Computed properties of RbBeSb (P63/mmc)

RbBeSb was built from NaBeP (P63/mmc; itself a constructed crystal) by replacing Na by Rb, then replacing P by Sb.

The geometry is from HSE06 (VASP, 450 eV cutoff) under symmetry constraints. Values from r2SCAN (VASP), the machine-learned potential PET-OMAD-S and mBEEF (VASP) follow a separate relaxation.

Computing times, on virtual CPUs of a shared Intel Xeon server
Method | k-points | One run
HSE06 (VASP) | 4×4×2 | 7.7 min on 1 CPU
r2SCAN (VASP) | 8×8×3 | 94 s on 1 CPU
mBEEF (VASP) | 8×8×3 | 1.8 min on 1 CPU
r2SCAN+D4 (VASP) | 8×8×3 | 2.2 min on 1 CPU
RS-DDH (VASP) | 5×5×2 | 2.5 min on 4 CPUs
PET-OMAD-S | n/a | under 1 s on 1 CPU
One run is the wall time to compute the 6-atom cell from scratch, at fixed geometry with those k-points, plus any analysis of its bands, orbitals and charges, which differs between methods. One run of RS-DDH (VASP) leaves out the run for its permittivity. Semilocal runs correct the energies, forces and stresses of HSE06 (VASP) for a coarse k-mesh, and a single run's time leaves them out.

Spin-orbit coupling is left out of the properties listed below, though the crystal holds Sb. mBEEF is a meta-GGA that was fitted to molecules, solids and adsorption together. mBEEF typically makes a semiconductor's gap 0.5 eV too narrow. The HSE06 k-mesh is coarse, which can put its gap about 0.05 eV off.

data_RbBeSb
_symmetry_space_group_name_H-M 'P63/mmc'
_symmetry_Int_Tables_number 194
_cell_length_a 4.226
_cell_length_b 4.226
_cell_length_c 11.548
_cell_angle_alpha 90
_cell_angle_beta 90
_cell_angle_gamma 120
loop_
_atom_site_label
_atom_site_fract_x
_atom_site_fract_y
_atom_site_fract_z
Be1 0.3333 0.6667 0.25
Rb1 0 0 0
Sb1 0.6667 0.3333 0.25

At 0 K, PBEsol in the program VASP finds no imaginary vibration at the zone centre.

Property | HSE06 | r2SCAN | PET-OMAD-S | mBEEF
Band gap (eV) | 1.23 | 0.92 | n/a | 1.13
Formation energy (eV/atom) | −0.277 | −0.330 | −0.208 | −0.297
Volume per atom (Å³) | 29.76 | 29.95 | 28.67 | 30.06
Bulk modulus (GPa) | 32 | 32 | 32 | n/a
Harmonic-mean electron mass (m_e) | n/a | 0.381 | n/a | 0.403
Harmonic-mean hole mass (m_e) | n/a | 0.28 | n/a | 0.31
Shear modulus (GPa) | 24 | 24 | 25 | n/a
Debye temperature from elasticity (K) | 257 | 260 | 262 | n/a

In HSE06 the gap is indirect; the valence edge is mainly Sb p and Be p. PBEsol+D3 in the program GPAW disagrees on the band gap, giving 0.55 eV. All-electron LDA in the program FLEUR disagrees on the band gap, giving 0.57 eV.